Relaxed structures: Ia-3 Sc2O3(100) on Pn-3m SiC2N4(100)

1 cell of Sc2O3(100) on 2 of SiC2N4(100), with [001] along [011]; the film is strained by −4.6% and −4.6% in the plane and +4.0% along its normal. The learned potential PET-MAD placed the film on the substrate, for up to three pairs of terminations. DFT then relaxed up to 6 Å on each side of the interface, with the rest of the substrate held and the rest of the film rigid, and the same atoms of each slab alone.

The interface (24 C, 48 N, 96 O, 64 Sc and 12 Si atoms), relaxed in r2SCAN+rVV10:
244
Lattice="6.6394 6.6394 0 -6.6394 6.6394 0 0 0 56" pbc="T T F"
N -0.389 6.994 7.4
N 6.25 6.994 7.4
C -0.678 1.147 8.211
C -0.678 7.787 8.211
N -0.917 2.094 9.08
N -0.917 8.734 9.08
Si -2.165 2.384 10.03
Si -2.165 9.023 10.03
N -3.488 8.054 10.261
N 3.151 8.054 10.261
N -2.275 3.817 10.889
C -4.541 7.904 10.853
C 2.099 7.904 10.853
N -2.275 10.457 10.889
C -1.532 4.778 11.034
C -1.532 11.418 11.034
N -0.893 5.762 11.218
N 5.747 5.762 11.218
N 1.057 1.089 11.409
N 1.057 7.728 11.409
Si -6.585 6.684 12.29
Si 0.055 6.684 12.29
N -0.966 0.966 13.219
N -5.673 5.674 13.219
N 0.966 5.673 13.219
N -0.966 7.605 13.219
C -1.66 1.66 13.913
C -4.98 4.98 13.913
C 1.66 4.98 13.913
C -1.66 8.299 13.913
N -2.354 2.354 14.607
N -4.286 4.286 14.607
N 2.354 4.286 14.607
N -2.354 8.993 14.607
Si -3.32 3.32 15.573
Si 3.32 3.32 15.573
N 2.354 2.354 16.539
N -2.354 4.286 16.539
N 4.286 4.286 16.539
N 2.354 8.993 16.539
C 1.66 1.66 17.233
C -1.66 4.98 17.233
C 4.98 4.98 17.233
C 1.66 8.299 17.233
N 0.966 0.966 17.927
N -0.966 5.674 17.927
N 5.673 5.673 17.927
N 0.966 7.605 17.927
Si 0 0 18.893
Si 0 6.639 18.893
N -0.966 0.966 19.858
N -5.673 5.674 19.858
N 0.966 5.673 19.858
N -0.966 7.605 19.858
C -1.66 1.66 20.552
C -4.98 4.98 20.552
C 1.66 4.98 20.552
C -1.66 8.299 20.552
N -2.354 2.354 21.246
N -4.286 4.286 21.246
N 2.354 4.286 21.246
N -2.354 8.993 21.246
Si -3.056 3.591 22.13
Si -3.235 10.04 22.214
N -1.912 4.779 22.532
N 4.463 4.478 22.949
C -1.073 5.488 22.989
C -1.06 11.503 23.202
N 2.494 2.523 23.309
N -0.236 6.291 23.382
N 0.054 11.923 23.428
N 2.988 9.587 23.581
C 1.584 1.859 23.738
C 2.376 8.669 24.046
N 0.669 1.218 24.21
Si 1.029 6.304 24.448
N 1.783 7.755 24.581
Si -6.017 6.224 24.76
N 1.51 4.919 25.087
N -4.41 5.781 25.206
C -3.344 6.385 25.465
C 2.562 4.451 25.621
N -2.301 6.886 25.793
N 3.539 3.938 26.027
O -0.26 12.549 26.039
Sc -2.379 8.826 27.397
Sc 1.339 11.938 27.48
Sc -1.633 5.611 27.729
Sc 4.889 5.769 27.688
O 0.201 5.443 28.31
O -3.682 5.941 28.311
O -1.506 10.288 28.293
O 4.911 7.639 28.361
O -3.895 8.935 28.547
O 1.537 10.372 28.459
O -1.593 7.43 28.64
O 1.659 7.849 28.55
O -1.858 4.01 28.83
O 3.34 5.55 28.826
O -0.039 12.399 28.826
Sc 0.294 7.123 29.62
Sc 3.213 7.456 29.579
Sc 3.461 3.851 29.812
Sc -0.08 4.149 29.824
Sc -3.608 4.206 29.788
Sc -0.055 10.483 29.788
Sc -0.423 0.827 29.895
Sc -3.416 7.332 29.853
O 1.767 4.113 30.826
O -5.246 7.2 30.799
O -0.198 8.725 30.822
O 3.38 9.197 30.84
O -0.317 2.531 31.075
O -0.397 5.6 31.11
O -3.062 5.736 31.111
O -1.627 10.948 31.106
O 4.827 6.98 31.158
O 1.841 7.056 31.159
O -3.156 8.785 31.225
O 1.376 10.857 31.194
Sc 1.577 2.341 31.984
Sc 1.603 8.927 31.972
Sc -1.959 2.102 32.33
Sc 1.376 5.469 32.319
Sc -4.819 5.858 32.333
Sc -1.491 9.195 32.337
Sc 4.912 5.64 32.682
Sc -1.72 5.655 32.68
O -1.518 3.73 33.462
O 1.518 3.658 33.544
O 3.004 5.853 33.462
O -4.961 7.633 33.544
O -1.924 7.562 33.463
O 2.929 8.892 33.545
O 0.268 9.039 33.545
O 0.192 12.078 33.46
O -3.478 5.46 33.859
O 0.037 5.832 33.86
O 5.106 7.403 33.859
O -1.91 10.529 33.86
Sc 0.183 0.423 34.883
Sc -3.136 3.744 34.884
Sc -0.062 3.987 34.883
Sc 3.012 4.231 34.884
Sc -3.381 7.307 34.883
Sc 3.256 7.307 34.884
Sc -0.307 7.549 34.884
Sc -0.064 10.626 34.884
O -0.159 2.14 35.908
O 1.41 7.208 35.907
O -3.285 9.153 35.907
O 1.787 10.722 35.907
O -1.641 4.314 36.222
O 3.587 5.72 36.222
O -1.802 6.978 36.222
O -0.39 12.212 36.222
O 1.394 4.242 36.305
O -4.836 7.049 36.304
O 3.511 8.76 36.307
O -0.315 9.172 36.305
Sc 1.598 2.326 37.094
Sc 1.597 8.966 37.094
Sc -1.49 2.559 37.442
Sc -5.272 5.413 37.441
Sc 1.829 5.878 37.442
Sc -1.954 8.735 37.442
Sc -1.723 5.647 37.789
Sc 4.918 5.647 37.79
O 0.192 5.438 38.577
O -3.635 5.853 38.579
O 4.715 7.562 38.58
O -1.518 10.37 38.579
O 0.268 2.399 38.662
O 1.678 7.633 38.661
O -3.711 8.892 38.662
O 1.518 10.297 38.661
O -1.91 3.889 38.977
O 3.161 5.46 38.977
O -1.533 7.403 38.976
O 0.037 12.472 38.977
Sc -0.307 0.91 40.001
Sc 3.503 3.744 40.001
Sc -0.064 3.986 40.001
Sc -3.627 4.231 40.001
Sc 0.183 7.063 40
Sc -3.383 7.307 40.001
Sc 3.258 7.307 40
Sc -0.062 10.626 40
O 1.787 4.082 41.024
O -5.229 7.208 41.024
O -0.159 8.779 41.025
O 3.354 9.152 41.024
O -0.39 5.572 41.339
O -3.052 5.72 41.339
O 4.838 6.978 41.339
O -1.641 10.954 41.339
O -0.316 2.532 41.422
O 1.803 7.049 41.421
O -3.128 8.76 41.424
O 1.394 10.882 41.422
Sc 1.609 2.351 42.237
Sc 1.584 8.953 42.19
Sc -1.919 2.172 42.541
Sc 1.358 5.381 42.545
Sc -4.827 5.88 42.523
Sc -1.514 9.15 42.566
Sc 4.973 5.611 42.873
Sc -1.707 5.705 42.937
O 3.055 5.791 43.589
O -4.894 7.627 43.73
O 1.474 3.661 43.815
O -1.498 3.813 43.783
O -1.953 7.584 43.759
O 2.947 8.92 43.77
O 0.263 9.013 43.777
O 0.186 12.055 43.822
O -3.542 5.472 43.983
O 0.15 5.903 44.033
O 5.126 7.429 44.001
O -1.938 10.48 44.063
Sc 3.295 7.222 44.818
Sc 0.3 0.546 44.948
Sc -3.24 3.859 45.012
Sc 2.97 4.037 45.116
Sc -0.133 10.431 45.089
Sc -0.377 7.442 45.197
Sc -3.338 7.124 45.324
Sc -0.311 4.29 45.426
O -1.616 6.07 45.936
O -0.162 2.211 46.016
O 1.685 10.505 46.048
O 1.616 7.332 46.087
O -3.44 8.999 46.123
O 3.926 5.795 46.235
O -5.049 6.915 46.447
O -2.195 3.535 46.635
O -0.366 9.027 46.582
O 1.448 4.444 46.686
Sc 1.42 2.177 47.237
Sc 1.495 9.02 47.235
Sc 2.469 6.087 47.42
Sc -1.578 2.048 47.676
O 3.054 7.913 48.198
O 0.038 2.184 48.656

The strained slab of Ia-3 Sc2O3(100) alone (96 O and 64 Sc atoms), relaxed in r2SCAN+rVV10:
160
Lattice="6.6394 6.6394 0 -6.6394 6.6394 0 0 0 35.84" pbc="T T F"
O -0.155 12.537 6.693
O -3.174 6.799 7.163
Sc -5.172 6.036 7.658
Sc -2.58 8.612 7.939
Sc -1.613 5.682 8.114
Sc 5.107 5.879 8.118
O -4.543 4.572 8.728
O -1.556 10.259 8.667
O 0.245 5.687 8.769
O 4.938 7.789 8.905
O -4.04 8.899 9.121
O 3.331 5.7 9.238
O -1.791 4.205 9.316
O -1.733 7.369 9.273
O 0.046 12.489 9.332
O 1.505 8.665 9.433
Sc 0.222 10.413 9.907
Sc 3.23 7.569 10.034
Sc 3.56 4.012 10.237
Sc 0.251 7.266 10.164
Sc -3.504 4.192 10.34
Sc 0.021 4.275 10.26
Sc -0.411 0.874 10.402
Sc -3.414 7.466 10.534
O 1.824 4.217 11.291
O -0.268 8.807 11.317
O -5.242 7.269 11.354
O 3.428 9.224 11.378
O -0.3 2.648 11.525
O -0.376 5.694 11.579
O -3.056 5.776 11.59
O 1.837 7.118 11.59
O 4.782 7.07 11.623
O 1.384 10.89 11.571
O -1.604 11.043 11.551
O -3.164 8.897 11.762
Sc 1.592 9 12.416
Sc 1.555 2.449 12.477
Sc -1.925 2.181 12.833
Sc 1.399 5.55 12.79
Sc -4.834 5.886 12.814
Sc -1.474 9.322 12.811
Sc 4.914 5.711 13.123
Sc -1.698 5.748 13.167
O -1.509 3.82 13.939
O 3.013 5.942 13.938
O -1.916 7.651 13.939
O 0.2 12.167 13.936
O 1.527 3.748 14.02
O -4.952 7.723 14.021
O 2.937 8.981 14.022
O 0.277 9.128 14.022
O -3.47 5.55 14.336
O 0.045 5.922 14.336
O 5.115 7.493 14.335
O -1.902 10.618 14.336
Sc 0.191 0.512 15.36
Sc -3.128 3.834 15.36
Sc -0.053 4.076 15.36
Sc 3.021 4.32 15.36
Sc -3.373 7.397 15.359
Sc 3.265 7.397 15.36
Sc -0.298 7.639 15.36
Sc -0.055 10.715 15.36
O -0.151 2.229 16.384
O 1.418 7.297 16.383
O -3.276 9.242 16.384
O 1.795 10.811 16.383
O -1.632 4.404 16.699
O 3.596 5.809 16.698
O -1.793 7.067 16.699
O -0.381 12.301 16.699
O 1.403 4.332 16.781
O -4.827 7.138 16.78
O 3.52 8.85 16.783
O -0.307 9.261 16.782
Sc 1.606 2.415 17.57
Sc 1.606 9.055 17.571
Sc -1.482 2.648 17.918
Sc -5.264 5.503 17.917
Sc 1.838 5.967 17.918
Sc -1.945 8.824 17.918
Sc -1.714 5.737 18.266
Sc 4.926 5.737 18.267
O 0.276 2.489 19.139
O 0.2 5.527 19.053
O -3.627 5.943 19.055
O 1.687 7.723 19.138
O 4.724 7.651 19.056
O -3.702 8.981 19.139
O 1.527 10.387 19.137
O -1.509 10.459 19.056
O -1.902 3.979 19.453
O 3.169 5.55 19.453
O -1.524 7.493 19.452
O 0.045 12.561 19.453
Sc -0.298 0.999 20.477
Sc 3.512 3.833 20.477
Sc -0.055 4.076 20.477
Sc -3.619 4.32 20.477
Sc 0.191 7.152 20.477
Sc -3.375 7.397 20.477
Sc 3.267 7.397 20.476
Sc -0.053 10.715 20.477
O 1.795 4.172 21.5
O -5.221 7.297 21.5
O -0.151 8.869 21.501
O 3.363 9.242 21.501
O -0.381 5.662 21.816
O -3.043 5.81 21.815
O 4.846 7.067 21.816
O -1.632 11.043 21.816
O -0.307 2.622 21.899
O 1.812 7.138 21.897
O -3.12 8.85 21.9
O 1.403 10.971 21.898
Sc 1.617 2.44 22.714
Sc 1.593 9.043 22.666
Sc -1.911 2.261 23.018
Sc 1.367 5.47 23.021
Sc -4.818 5.97 22.999
Sc -1.505 9.24 23.042
Sc 4.982 5.701 23.349
Sc -1.698 5.795 23.413
O 3.063 5.88 24.065
O -4.885 7.717 24.207
O -1.945 7.673 24.235
O 2.955 9.01 24.247
O 1.482 3.75 24.291
O -1.49 3.902 24.26
O 0.271 9.103 24.254
O 0.195 12.144 24.298
O -3.534 5.561 24.46
O 0.158 5.992 24.509
O 5.135 7.518 24.477
O -1.929 10.57 24.539
Sc 3.303 7.311 25.294
Sc 0.308 0.635 25.424
Sc -3.232 3.948 25.488
Sc 2.978 4.127 25.592
Sc -0.124 10.521 25.566
Sc -0.369 7.531 25.673
Sc -3.329 7.214 25.8
Sc -0.303 4.379 25.902
O -1.607 6.16 26.413
O -0.153 2.301 26.492
O 1.693 10.594 26.524
O 1.625 7.422 26.564
O -3.431 9.088 26.6
O 3.934 5.884 26.712
O -5.041 7.004 26.924
O -2.187 3.624 27.111
O -0.358 9.117 27.059
O 1.457 4.533 27.162
Sc 1.428 2.266 27.713
Sc 1.503 9.109 27.711
Sc 2.477 6.177 27.897
Sc -1.57 2.137 28.152
O 3.062 8.002 28.674
O 0.046 2.274 29.133
